Relaxed structures from a DFT study of C at the coincidence interface of Mo(110) with N-terminated TiN(111)

They can include metastable forms and reference structures, such as a clean host or a free molecule. Learned potentials proposed many of the starting structures, and made any amorphous part.

A slab (CMo82N52Ti39), relaxed in r2SCAN with the first 40 atoms held:
174
Lattice="7.2762 2.5725 0 -1.819 12.8626 0 0 0 32.88" pbc="T T F"
Ti 1.447 0.794 12.41
Ti 2.827 3.326 12.444
Ti 5.783 3.336 12.438
Ti 1.125 11.125 12.406
Ti 4.052 11.103 12.439
Ti 2.544 13.684 12.387
Ti 5.472 13.695 12.376
Ti -0.108 3.313 12.483
Ti 4.223 5.902 12.506
Ti -0.28 8.522 12.495
Ti 5.615 8.504 12.55
Ti 1.272 5.947 12.568
Ti 2.655 8.497 12.605
N 1.364 2.379 13.618
N 4.292 2.438 13.577
N 1.12 12.862 13.637
N 5.439 15.36 13.578
N 2.763 4.922 13.72
N 5.657 4.893 13.733
N -0.326 10.363 13.742
N 4.077 12.933 13.737
N -0.099 4.889 13.768
N 4.308 7.502 13.803
N 2.532 10.395 13.789
N 5.403 10.395 13.829
N 1.118 7.726 13.937
Mo 1.327 3.854 15.044
Mo 4.039 3.883 15.068
Mo 5.771 6.43 15.09
Mo 2.882 6.502 15.072
Mo 1.113 11.383 15.127
Mo 5.624 13.909 15.115
Mo 2.06 1.147 15.241
Mo 6.667 3.719 15.226
Mo -0.511 8.806 15.199
Mo 3.935 11.397 15.161
Mo 2.918 13.994 15.183
Mo 0.17 6.25 15.302
Mo 4.79 8.903 15.285
Mo 2.164 9.014 15.379
N 1.362 2.516 6.519
N 4.303 2.508 6.507
N 5.698 5.094 6.538
N -0.303 10.194 6.533
N 1.09 12.778 6.503
N 4.032 12.771 6.515
N 5.425 15.36 6.5
N -0.177 5.085 6.577
N 2.76 5.092 6.558
N 1.23 7.635 6.588
N 4.164 7.645 6.587
N 2.635 10.193 6.555
N 5.572 10.198 6.574
Ti -0.105 1.63 7.283
Ti 2.834 1.625 7.273
Ti 1.299 4.21 7.331
Ti 4.235 4.208 7.304
Ti -0.384 11.911 7.28
Ti 2.557 11.912 7.297
Ti 5.498 11.915 7.321
Ti 3.952 14.485 7.273
Ti -0.235 6.781 7.385
Ti 2.702 6.784 7.379
Ti 5.639 6.787 7.36
Ti 1.163 9.346 7.35
Ti 4.104 9.349 7.372
N 1.431 0.797 8.807
N 2.819 3.378 8.849
N 5.766 3.375 8.823
N 1.158 11.055 8.845
N 2.554 13.647 8.806
N 5.497 13.635 8.82
N -0.118 3.372 8.877
N 1.287 5.933 8.917
N 4.218 5.938 8.902
N -0.246 8.485 8.899
N 2.691 8.491 8.92
N 5.625 8.498 8.921
N 4.093 11.053 8.874
Ti 1.372 2.463 9.946
Ti 5.439 15.339 9.949
Ti 4.321 2.474 9.951
Ti 5.705 5.048 9.968
Ti 2.761 5.055 10.002
Ti -0.303 10.201 9.984
Ti 2.642 10.196 10.017
Ti 5.59 10.204 10.05
Ti 1.106 12.768 9.954
Ti 4.034 12.773 9.964
Ti -0.167 5.066 10.06
Ti 1.248 7.634 10.095
Ti 4.176 7.643 10.088
N -0.066 1.633 11.197
N 2.874 1.64 11.173
N 4.272 4.204 11.227
N -0.345 11.934 11.176
N 2.589 11.936 11.207
N 5.526 11.935 11.243
N 3.993 14.505 11.169
N 1.328 4.203 11.273
N -0.211 6.778 11.333
N 2.728 6.773 11.338
N 5.67 6.769 11.3
N 1.194 9.359 11.295
N 4.12 9.353 11.33
Mo 2.982 2.508 17.339
Mo 5.73 2.49 17.343
Mo 0.26 2.512 17.375
Mo 2.102 5.076 17.385
Mo 4.809 5.094 17.376
Mo -0.623 12.753 17.381
Mo 2.092 12.763 17.41
Mo 4.811 12.763 17.422
Mo -0.646 5.052 17.472
Mo 1.179 7.629 17.494
Mo 3.908 7.621 17.479
Mo 0.249 10.209 17.454
Mo 2.995 10.232 17.52
Mo 5.718 10.22 17.492
Mo 2.085 1.203 19.624
Mo 1.202 3.764 19.634
Mo 3.925 3.768 19.624
Mo 6.64 3.776 19.612
Mo 5.736 6.338 19.649
Mo 2.975 14.066 19.644
Mo 0.276 6.34 19.671
Mo 3.004 6.342 19.661
Mo -0.659 8.925 19.677
Mo 2.069 8.931 19.697
Mo 4.814 8.922 19.696
Mo -1.578 11.503 19.656
Mo 1.148 11.501 19.674
Mo 3.878 11.51 19.678
Mo 0.271 2.478 21.857
Mo 2.991 2.49 21.877
Mo 5.706 2.482 21.89
Mo -0.613 5.051 21.857
Mo 2.097 5.055 21.868
Mo 4.824 5.053 21.861
Mo 1.183 7.648 21.901
Mo 3.897 7.63 21.87
Mo 0.262 10.231 21.918
Mo 2.987 10.216 21.913
Mo 5.729 10.23 21.874
Mo -0.661 12.786 21.878
Mo 2.073 12.792 21.902
Mo 4.792 12.785 21.894
Mo 4.905 8.867 23.985
Mo 2.086 1.198 24.124
Mo 1.178 3.777 24.101
Mo 3.897 3.781 24.126
Mo 6.616 3.778 24.104
Mo 5.734 6.341 24.111
Mo 0.308 6.374 24.134
Mo 3.016 6.369 24.125
Mo -0.671 8.933 24.139
Mo -1.597 11.492 24.127
Mo 1.122 11.513 24.133
Mo 2.113 8.986 24.236
Mo 3.836 11.454 24.188
Mo 2.966 14.047 24.152
C 3.657 9.743 25.58
Mo 2.969 2.588 26.224
Mo 5.776 2.554 26.215
Mo -0.629 5.076 26.208
Mo 4.836 5.101 26.236
Mo 1.141 7.57 26.234
Mo 3.865 7.726 26.206
Mo 0.077 10.172 26.21
Mo 5.601 10.178 26.198
Mo -0.744 12.833 26.216
Mo 4.886 12.823 26.236
Mo 0.306 2.52 26.251
Mo 2.13 5.046 26.263

A slab (Mo82N52Ti39), relaxed in r2SCAN with the first 40 atoms held:
173
Lattice="7.2762 2.5725 0 -1.819 12.8626 0 0 0 32.88" pbc="T T F"
Ti 1.447 0.794 12.41
Ti 2.827 3.326 12.444
Ti 5.784 3.336 12.438
Ti 1.125 11.125 12.405
Ti 4.052 11.103 12.439
Ti 2.544 13.684 12.387
Ti 5.472 13.695 12.376
Ti -0.108 3.313 12.483
Ti 4.223 5.902 12.506
Ti -0.279 8.522 12.495
Ti 5.615 8.504 12.55
Ti 1.272 5.947 12.568
Ti 2.655 8.497 12.605
N 1.364 2.379 13.618
N 4.292 2.438 13.577
N 1.12 12.861 13.637
N 5.439 15.36 13.578
N 2.763 4.922 13.72
N 5.657 4.893 13.733
N -0.326 10.362 13.742
N 4.077 12.933 13.737
N -0.099 4.889 13.768
N 4.308 7.502 13.803
N 2.532 10.395 13.789
N 5.403 10.395 13.829
N 1.118 7.726 13.937
Mo 1.327 3.854 15.044
Mo 4.04 3.883 15.068
Mo 5.771 6.43 15.09
Mo 2.882 6.503 15.072
Mo 1.113 11.383 15.127
Mo 5.625 13.909 15.115
Mo 2.06 1.147 15.241
Mo 6.667 3.718 15.226
Mo -0.511 8.806 15.199
Mo 3.936 11.397 15.161
Mo 2.918 13.994 15.183
Mo 0.17 6.25 15.302
Mo 4.791 8.903 15.285
Mo 2.165 9.014 15.379
N 1.363 2.516 6.519
N 4.303 2.508 6.507
N 5.698 5.094 6.538
N -0.303 10.194 6.533
N 1.09 12.778 6.503
N 4.032 12.771 6.515
N 5.425 15.36 6.5
N -0.176 5.085 6.577
N 2.76 5.092 6.558
N 1.231 7.635 6.587
N 4.165 7.645 6.587
N 2.636 10.193 6.555
N 5.572 10.198 6.574
Ti -0.105 1.63 7.283
Ti 2.834 1.625 7.273
Ti 1.299 4.21 7.331
Ti 4.235 4.208 7.304
Ti -0.384 11.911 7.28
Ti 2.557 11.912 7.297
Ti 5.498 11.915 7.321
Ti 3.952 14.485 7.273
Ti -0.235 6.781 7.384
Ti 2.702 6.784 7.379
Ti 5.639 6.787 7.36
Ti 1.163 9.346 7.35
Ti 4.104 9.349 7.372
N 1.431 0.797 8.807
N 2.82 3.378 8.849
N 5.766 3.375 8.823
N 1.158 11.055 8.845
N 2.554 13.647 8.806
N 5.497 13.635 8.82
N -0.118 3.372 8.877
N 1.287 5.933 8.917
N 4.218 5.938 8.901
N -0.246 8.485 8.899
N 2.691 8.492 8.92
N 5.624 8.498 8.921
N 4.093 11.053 8.873
Ti 1.373 2.463 9.946
Ti 5.439 15.339 9.949
Ti 4.321 2.474 9.951
Ti 5.705 5.049 9.968
Ti 2.761 5.056 10.002
Ti -0.303 10.202 9.984
Ti 2.642 10.195 10.017
Ti 5.59 10.205 10.049
Ti 1.106 12.768 9.954
Ti 4.034 12.773 9.964
Ti -0.167 5.067 10.06
Ti 1.248 7.635 10.095
Ti 4.177 7.643 10.088
N -0.066 1.634 11.197
N 2.874 1.64 11.173
N 4.272 4.204 11.226
N -0.345 11.934 11.176
N 2.589 11.936 11.207
N 5.526 11.935 11.243
N 3.994 14.505 11.169
N 1.329 4.204 11.273
N -0.211 6.778 11.332
N 2.728 6.773 11.338
N 5.67 6.769 11.3
N 1.194 9.359 11.295
N 4.12 9.353 11.329
Mo 2.982 2.509 17.342
Mo 5.73 2.489 17.34
Mo 0.26 2.512 17.375
Mo 2.103 5.074 17.383
Mo 4.807 5.096 17.38
Mo -0.623 12.753 17.378
Mo 2.093 12.761 17.409
Mo 4.813 12.762 17.421
Mo -0.647 5.052 17.473
Mo 1.176 7.627 17.496
Mo 3.909 7.621 17.481
Mo 0.252 10.207 17.452
Mo 2.996 10.23 17.52
Mo 5.718 10.218 17.49
Mo 2.084 1.204 19.619
Mo 1.198 3.766 19.639
Mo 3.925 3.769 19.623
Mo 6.642 3.778 19.612
Mo -1.576 11.503 19.649
Mo 2.979 14.065 19.643
Mo 0.273 6.336 19.673
Mo 3 6.345 19.668
Mo 5.735 6.338 19.652
Mo -0.658 8.92 19.682
Mo 2.075 8.927 19.7
Mo 4.811 8.922 19.698
Mo 1.149 11.502 19.669
Mo 3.884 11.504 19.68
Mo 0.272 2.479 21.855
Mo 2.994 2.487 21.872
Mo 5.711 2.483 21.885
Mo -0.632 5.062 21.873
Mo 2.098 5.053 21.868
Mo 4.821 5.055 21.861
Mo 1.186 7.646 21.904
Mo 3.911 7.634 21.889
Mo 0.262 10.229 21.901
Mo 2.99 10.216 21.908
Mo 5.726 10.21 21.891
Mo -0.658 12.79 21.875
Mo 2.072 12.794 21.888
Mo 4.797 12.781 21.894
Mo 2.096 1.191 24.122
Mo 1.172 3.768 24.096
Mo 3.898 3.774 24.12
Mo 6.612 3.772 24.108
Mo 3.005 6.346 24.123
Mo 0.289 6.351 24.12
Mo 5.737 6.35 24.097
Mo -0.64 8.933 24.124
Mo 4.799 8.937 24.135
Mo -1.566 11.487 24.118
Mo 1.178 11.488 24.132
Mo 3.886 11.508 24.132
Mo 2.979 14.056 24.139
Mo 2.094 8.934 24.154
Mo 0.27 2.505 26.233
Mo 5.771 2.523 26.2
Mo 2.99 2.573 26.209
Mo 2.093 5.023 26.241
Mo -0.637 5.051 26.235
Mo 4.821 5.105 26.241
Mo 1.133 7.606 26.203
Mo 3.919 7.554 26.214
Mo 0.15 10.225 26.188
Mo 5.773 10.167 26.202
Mo -0.699 12.824 26.199
Mo 4.915 12.767 26.189

A slab (CMo82N52Ti39), relaxed in r2SCAN with the first 40 atoms held:
174
Lattice="7.2762 2.5725 0 -1.819 12.8626 0 0 0 32.88" pbc="T T F"
Ti 1.447 0.794 12.41
Ti 2.827 3.326 12.444
Ti 5.783 3.336 12.438
Ti 1.125 11.125 12.406
Ti 4.052 11.103 12.439
Ti 2.544 13.684 12.387
Ti 5.472 13.695 12.376
Ti -0.108 3.313 12.483
Ti 4.223 5.902 12.506
Ti -0.28 8.522 12.495
Ti 5.615 8.504 12.55
Ti 1.272 5.947 12.568
Ti 2.655 8.497 12.605
N 1.364 2.379 13.618
N 4.292 2.438 13.577
N 1.12 12.862 13.637
N 5.439 15.36 13.578
N 2.763 4.922 13.72
N 5.657 4.893 13.733
N -0.326 10.363 13.742
N 4.077 12.933 13.737
N -0.099 4.889 13.768
N 4.308 7.502 13.803
N 2.532 10.395 13.789
N 5.403 10.395 13.829
N 1.118 7.726 13.937
Mo 1.327 3.854 15.044
Mo 4.039 3.883 15.068
Mo 5.771 6.43 15.09
Mo 2.882 6.502 15.072
Mo 1.113 11.383 15.127
Mo 5.624 13.909 15.115
Mo 2.06 1.147 15.241
Mo 6.667 3.719 15.226
Mo -0.511 8.806 15.199
Mo 3.935 11.397 15.161
Mo 2.918 13.994 15.183
Mo 0.17 6.25 15.302
Mo 4.79 8.903 15.285
Mo 2.164 9.014 15.379
N 1.362 2.516 6.519
N 4.303 2.508 6.507
N 5.698 5.094 6.538
N -0.303 10.194 6.533
N 1.09 12.778 6.503
N 4.032 12.771 6.515
N 5.425 15.36 6.5
N -0.176 5.085 6.577
N 2.76 5.092 6.558
N 1.23 7.635 6.587
N 4.164 7.645 6.587
N 2.635 10.193 6.555
N 5.572 10.198 6.574
Ti -0.105 1.63 7.283
Ti 2.833 1.625 7.273
Ti 1.299 4.21 7.331
Ti 4.235 4.208 7.304
Ti 1.163 9.346 7.35
Ti -0.384 11.911 7.28
Ti 2.557 11.912 7.297
Ti 5.498 11.915 7.321
Ti 3.952 14.485 7.273
Ti -0.235 6.782 7.385
Ti 2.702 6.784 7.379
Ti 5.639 6.787 7.36
Ti 4.103 9.349 7.372
N 1.431 0.797 8.807
N 2.819 3.378 8.849
N 5.766 3.375 8.822
N 1.159 11.055 8.845
N 2.554 13.647 8.806
N 5.497 13.635 8.82
N -0.118 3.372 8.876
N 1.287 5.933 8.917
N 4.218 5.938 8.901
N -0.246 8.486 8.899
N 2.691 8.491 8.92
N 5.625 8.498 8.921
N 4.093 11.053 8.873
Ti 1.373 2.464 9.946
Ti 5.44 15.339 9.949
Ti 4.321 2.474 9.951
Ti 5.705 5.048 9.968
Ti 2.76 5.055 10.002
Ti -0.303 10.201 9.984
Ti 2.643 10.196 10.017
Ti 1.105 12.768 9.954
Ti 4.034 12.773 9.964
Ti -0.168 5.066 10.06
Ti 1.249 7.634 10.095
Ti 4.176 7.643 10.089
Ti 5.591 10.205 10.05
N -0.066 1.633 11.197
N 2.874 1.64 11.173
N 4.273 4.204 11.227
N -0.345 11.934 11.176
N 2.589 11.936 11.207
N 5.526 11.936 11.243
N 3.993 14.505 11.169
N 1.329 4.204 11.272
N -0.211 6.778 11.333
N 2.728 6.773 11.337
N 5.67 6.769 11.3
N 1.194 9.359 11.295
N 4.12 9.353 11.329
Mo 2.984 2.507 17.342
Mo 5.734 2.488 17.345
Mo 0.265 2.511 17.374
Mo 2.105 5.075 17.383
Mo 4.813 5.092 17.379
Mo -0.619 12.755 17.378
Mo 2.096 12.762 17.411
Mo 4.816 12.765 17.421
Mo -0.641 5.049 17.468
Mo 1.182 7.63 17.496
Mo 3.915 7.623 17.479
Mo 0.253 10.213 17.454
Mo 2.999 10.236 17.518
Mo 5.722 10.222 17.492
Mo 2.094 1.204 19.624
Mo 1.205 3.764 19.64
Mo 3.929 3.768 19.621
Mo 6.653 3.773 19.616
Mo 5.746 6.334 19.642
Mo 2.984 14.068 19.642
Mo 0.279 6.339 19.673
Mo 3.016 6.337 19.657
Mo -0.654 8.925 19.675
Mo 2.077 8.928 19.689
Mo 4.814 8.922 19.695
Mo -1.57 11.499 19.662
Mo 1.154 11.508 19.683
Mo 3.886 11.508 19.687
Mo 0.276 2.482 21.857
Mo 3 2.478 21.886
Mo 5.705 2.484 21.879
Mo 2.107 5.049 21.86
Mo -0.621 5.054 21.865
Mo 4.829 5.053 21.856
Mo 1.195 7.634 21.871
Mo 3.925 7.629 21.866
Mo 0.28 10.241 21.91
Mo 3.005 10.24 21.912
Mo 5.741 10.219 21.884
Mo -0.646 12.791 21.897
Mo 2.079 12.791 21.917
Mo 4.812 12.784 21.898
Mo 2.087 1.19 24.139
Mo 1.173 3.772 24.1
Mo 3.894 3.776 24.112
Mo 6.603 3.783 24.101
Mo 0.302 6.343 24.116
Mo 3.009 6.333 24.11
Mo 5.735 6.357 24.111
Mo -0.611 8.925 24.085
Mo 2.146 8.901 24.068
Mo 4.852 8.926 24.105
Mo -1.608 11.509 24.081
Mo 3.909 11.501 24.182
Mo 2.989 14.029 24.154
Mo 1.14 11.443 24.257
C 0.961 9.834 25.771
Mo 2.993 2.599 26.191
Mo 5.76 2.592 26.193
Mo 4.86 5.086 26.243
Mo 3.886 7.638 26.236
Mo 1.137 7.714 26.207
Mo 3.045 10.087 26.196
Mo 5.729 10.09 26.241
Mo -0.779 12.909 26.21
Mo 0.29 2.527 26.254
Mo -0.602 5.064 26.261
Mo 2.125 5.074 26.261
Mo -0.957 10.178 26.275

A slab (Mo82N52Ti39), relaxed in r2SCAN with the first 40 atoms held:
173
Lattice="7.2762 2.5725 0 -1.819 12.8626 0 0 0 32.88" pbc="T T F"
Ti 1.447 0.794 12.41
Ti 2.827 3.326 12.444
Ti 5.783 3.336 12.438
Ti 1.125 11.125 12.406
Ti 4.052 11.103 12.439
Ti 2.544 13.684 12.387
Ti 5.472 13.695 12.376
Ti -0.108 3.313 12.483
Ti 4.223 5.902 12.506
Ti -0.28 8.522 12.495
Ti 5.615 8.504 12.55
Ti 1.272 5.947 12.568
Ti 2.655 8.497 12.605
N 1.364 2.379 13.618
N 4.292 2.438 13.577
N 1.12 12.862 13.637
N 5.439 15.36 13.578
N 2.763 4.922 13.72
N 5.657 4.893 13.733
N -0.326 10.363 13.742
N 4.077 12.933 13.737
N -0.099 4.889 13.768
N 4.308 7.502 13.803
N 2.532 10.395 13.789
N 5.403 10.395 13.829
N 1.118 7.726 13.937
Mo 1.327 3.854 15.044
Mo 4.039 3.883 15.068
Mo 5.771 6.43 15.09
Mo 2.882 6.502 15.072
Mo 1.113 11.383 15.127
Mo 5.624 13.909 15.115
Mo 2.06 1.147 15.241
Mo 6.667 3.719 15.226
Mo -0.511 8.806 15.199
Mo 3.935 11.397 15.161
Mo 2.918 13.994 15.183
Mo 0.17 6.25 15.302
Mo 4.79 8.903 15.285
Mo 2.164 9.014 15.379
N 1.363 2.516 6.519
N 4.303 2.508 6.507
N 5.698 5.094 6.539
N -0.303 10.194 6.533
N 1.09 12.778 6.503
N 4.032 12.771 6.515
N 5.425 15.36 6.5
N -0.176 5.085 6.577
N 2.76 5.092 6.558
N 1.231 7.635 6.588
N 4.165 7.645 6.587
N 2.636 10.193 6.555
N 5.572 10.198 6.574
Ti -0.105 1.63 7.283
Ti 2.834 1.625 7.273
Ti 1.299 4.21 7.331
Ti 4.235 4.208 7.304
Ti -0.384 11.911 7.28
Ti 2.557 11.912 7.297
Ti 5.498 11.915 7.321
Ti 3.953 14.485 7.274
Ti -0.235 6.782 7.385
Ti 2.702 6.784 7.379
Ti 5.639 6.787 7.36
Ti 1.163 9.346 7.35
Ti 4.104 9.349 7.372
N 1.431 0.797 8.807
N 2.82 3.378 8.849
N 5.766 3.375 8.823
N 1.159 11.055 8.845
N 2.554 13.647 8.806
N 5.497 13.635 8.82
N -0.118 3.372 8.877
N 1.287 5.933 8.917
N 4.218 5.938 8.901
N -0.246 8.485 8.899
N 2.691 8.492 8.92
N 5.625 8.498 8.921
N 4.093 11.053 8.874
Ti 1.372 2.464 9.946
Ti 5.439 15.339 9.949
Ti 4.321 2.474 9.951
Ti 5.706 5.049 9.969
Ti 2.761 5.055 10.002
Ti -0.303 10.202 9.984
Ti 2.642 10.196 10.017
Ti 5.59 10.205 10.05
Ti 1.106 12.769 9.954
Ti 4.034 12.773 9.964
Ti -0.167 5.067 10.06
Ti 1.248 7.635 10.095
Ti 4.177 7.643 10.088
N -0.066 1.634 11.197
N 2.874 1.64 11.173
N 4.272 4.203 11.227
N -0.345 11.934 11.176
N 2.589 11.936 11.207
N 5.525 11.936 11.243
N 3.993 14.505 11.169
N 1.329 4.204 11.273
N -0.211 6.778 11.333
N 2.729 6.773 11.337
N 5.67 6.769 11.3
N 1.194 9.359 11.295
N 4.12 9.353 11.33
Mo 2.981 2.507 17.343
Mo 5.732 2.489 17.342
Mo 0.261 2.511 17.373
Mo 2.102 5.075 17.384
Mo 4.81 5.092 17.378
Mo -0.621 12.753 17.379
Mo 2.095 12.761 17.409
Mo 4.814 12.763 17.422
Mo -0.646 5.05 17.47
Mo 1.18 7.629 17.497
Mo 3.912 7.62 17.477
Mo 0.251 10.211 17.452
Mo 2.997 10.232 17.519
Mo 5.72 10.218 17.492
Mo 2.089 1.208 19.614
Mo 1.198 3.768 19.639
Mo 3.928 3.769 19.623
Mo 6.649 3.773 19.617
Mo 5.74 6.337 19.647
Mo 2.979 14.067 19.641
Mo 0.277 6.341 19.679
Mo 3.011 6.338 19.659
Mo -0.66 8.925 19.673
Mo 2.072 8.926 19.689
Mo 4.812 8.924 19.7
Mo -1.574 11.499 19.661
Mo 1.15 11.505 19.679
Mo 3.888 11.507 19.681
Mo 0.277 2.482 21.86
Mo 2.992 2.486 21.871
Mo 5.713 2.484 21.889
Mo -0.632 5.055 21.869
Mo 2.101 5.055 21.859
Mo 4.825 5.052 21.858
Mo 1.179 7.64 21.884
Mo 3.913 7.633 21.877
Mo 0.268 10.227 21.908
Mo 3.001 10.23 21.909
Mo 5.731 10.219 21.891
Mo -0.657 12.782 21.896
Mo 2.076 12.801 21.892
Mo 4.807 12.788 21.898
Mo 2.095 1.179 24.132
Mo 1.166 3.777 24.099
Mo 3.887 3.773 24.11
Mo 6.614 3.781 24.107
Mo 0.291 6.345 24.104
Mo 3.009 6.341 24.109
Mo 5.728 6.351 24.108
Mo 2.108 8.919 24.121
Mo 4.84 8.924 24.12
Mo -0.653 8.956 24.143
Mo 3.887 11.507 24.136
Mo 3.01 14.063 24.125
Mo -1.572 11.496 24.152
Mo 1.192 11.502 24.158
Mo 0.299 2.542 26.235
Mo 2.967 2.586 26.201
Mo 5.743 2.61 26.167
Mo 4.866 5.071 26.24
Mo 1.159 7.59 26.233
Mo 3.875 7.631 26.242
Mo 2.984 10.09 26.173
Mo 5.764 10.116 26.206
Mo 0.294 10.205 26.154
Mo -0.675 12.797 26.15
Mo -0.644 5.064 26.255
Mo 2.109 5.063 26.252

A slab (CMo82N52Ti39), relaxed in r2SCAN with the first 40 atoms held:
174
Lattice="7.2762 2.5725 0 -1.819 12.8626 0 0 0 32.88" pbc="T T F"
Ti 1.447 0.794 12.41
Ti 2.827 3.326 12.444
Ti 5.783 3.336 12.438
Ti 1.125 11.125 12.406
Ti 4.052 11.103 12.439
Ti 2.544 13.684 12.387
Ti 5.472 13.695 12.376
Ti -0.108 3.313 12.483
Ti 4.223 5.902 12.506
Ti -0.28 8.522 12.495
Ti 5.615 8.504 12.55
Ti 1.272 5.947 12.568
Ti 2.655 8.497 12.605
N 1.364 2.379 13.618
N 4.292 2.438 13.577
N 1.12 12.862 13.637
N 5.439 15.36 13.578
N 2.763 4.922 13.72
N 5.657 4.893 13.733
N -0.326 10.363 13.742
N 4.077 12.933 13.737
N -0.099 4.889 13.768
N 4.308 7.502 13.803
N 2.532 10.395 13.789
N 5.403 10.395 13.829
N 1.118 7.726 13.937
Mo 1.327 3.854 15.044
Mo 4.039 3.883 15.068
Mo 5.771 6.43 15.09
Mo 2.882 6.502 15.072
Mo 1.113 11.383 15.127
Mo 5.624 13.909 15.115
Mo 2.06 1.147 15.241
Mo 6.667 3.719 15.226
Mo -0.511 8.806 15.199
Mo 3.935 11.397 15.161
Mo 2.918 13.994 15.183
Mo 0.17 6.25 15.302
Mo 4.79 8.903 15.285
Mo 2.164 9.014 15.379
N 1.363 2.517 6.519
N 4.303 2.508 6.507
N 5.698 5.094 6.539
N -0.303 10.194 6.533
N 1.09 12.778 6.503
N 4.032 12.771 6.515
N 5.425 15.36 6.5
N -0.176 5.085 6.577
N 2.76 5.092 6.558
N 1.231 7.635 6.588
N 4.165 7.645 6.587
N 2.636 10.193 6.556
N 5.572 10.198 6.574
Ti -0.105 1.63 7.283
Ti 2.834 1.625 7.273
Ti 1.299 4.21 7.331
Ti 4.235 4.208 7.304
Ti -0.384 11.911 7.28
Ti 2.557 11.912 7.297
Ti 5.498 11.915 7.321
Ti 3.952 14.485 7.273
Ti -0.235 6.782 7.385
Ti 2.702 6.784 7.379
Ti 5.639 6.787 7.36
Ti 1.163 9.346 7.35
Ti 4.104 9.349 7.372
N 1.431 0.797 8.807
N 2.82 3.378 8.849
N 5.766 3.375 8.823
N 1.158 11.055 8.845
N 2.554 13.647 8.806
N 5.497 13.635 8.82
N -0.118 3.372 8.877
N 1.287 5.933 8.917
N 4.218 5.938 8.901
N -0.246 8.485 8.899
N 2.691 8.492 8.92
N 5.625 8.498 8.921
N 4.093 11.053 8.874
Ti 1.373 2.464 9.946
Ti 5.439 15.339 9.95
Ti 4.321 2.475 9.951
Ti 5.705 5.049 9.969
Ti 2.761 5.056 10.002
Ti -0.304 10.202 9.984
Ti 2.642 10.195 10.018
Ti 5.591 10.205 10.05
Ti 1.106 12.768 9.954
Ti 4.034 12.773 9.964
Ti -0.167 5.066 10.06
Ti 1.248 7.635 10.095
Ti 4.176 7.643 10.089
N -0.066 1.634 11.197
N 2.874 1.64 11.173
N 4.272 4.203 11.227
N -0.345 11.934 11.176
N 2.589 11.936 11.207
N 5.525 11.936 11.243
N 3.993 14.505 11.169
N 1.329 4.204 11.273
N -0.211 6.778 11.333
N 2.729 6.773 11.338
N 5.67 6.769 11.3
N 1.194 9.359 11.295
N 4.12 9.353 11.33
Mo 2.981 2.509 17.341
Mo 5.729 2.49 17.338
Mo 0.259 2.513 17.375
Mo 2.099 5.078 17.387
Mo 4.805 5.097 17.382
Mo -0.624 12.752 17.379
Mo 2.096 12.76 17.412
Mo 4.815 12.76 17.42
Mo -0.647 5.051 17.471
Mo 1.179 7.631 17.498
Mo 3.908 7.622 17.479
Mo 0.253 10.208 17.452
Mo 2.998 10.229 17.518
Mo 5.723 10.22 17.494
Mo 2.08 1.206 19.614
Mo 1.197 3.767 19.635
Mo 3.921 3.768 19.623
Mo 6.635 3.78 19.611
Mo 5.73 6.336 19.646
Mo -1.578 11.501 19.647
Mo 2.979 14.066 19.642
Mo 0.279 6.342 19.677
Mo 2.993 6.348 19.671
Mo -0.649 8.917 19.686
Mo 2.078 8.932 19.705
Mo 4.817 8.926 19.69
Mo 1.154 11.504 19.665
Mo 3.886 11.501 19.687
Mo -0.631 5.04 21.846
Mo 0.261 2.469 21.852
Mo 2.984 2.483 21.864
Mo 5.703 2.483 21.884
Mo 2.085 5.053 21.869
Mo 4.799 5.051 21.87
Mo 3.924 7.64 21.858
Mo 2.979 10.203 21.915
Mo 5.737 10.218 21.873
Mo 0.267 10.259 21.879
Mo -0.666 12.791 21.862
Mo 2.073 12.796 21.875
Mo 4.814 12.779 21.89
Mo 1.196 7.668 21.963
Mo 2.088 1.174 24.118
Mo 1.158 3.734 24.091
Mo 3.865 3.765 24.115
Mo 6.596 3.759 24.1
Mo 0.164 6.179 24.116
Mo 5.679 6.305 24.11
C 1.387 7.94 24.115
Mo 4.848 8.918 24.065
Mo -1.556 11.484 24.117
Mo 3.887 11.517 24.075
Mo 1.169 11.555 24.132
Mo 2.972 14.064 24.119
Mo 2.95 6.457 24.152
Mo -0.515 8.925 24.162
Mo 2.453 9.37 25.109
Mo 4.871 12.723 26.144
Mo 0.256 2.491 26.232
Mo 2.95 2.522 26.21
Mo 5.747 2.519 26.186
Mo 4.758 5.053 26.237
Mo 1.012 7.463 26.222
Mo 5.624 10.154 26.181
Mo -0.739 12.772 26.206
Mo -0.672 4.973 26.273
Mo 2.073 4.966 26.261
Mo 3.922 7.547 26.311
Mo 0.109 10.219 26.28
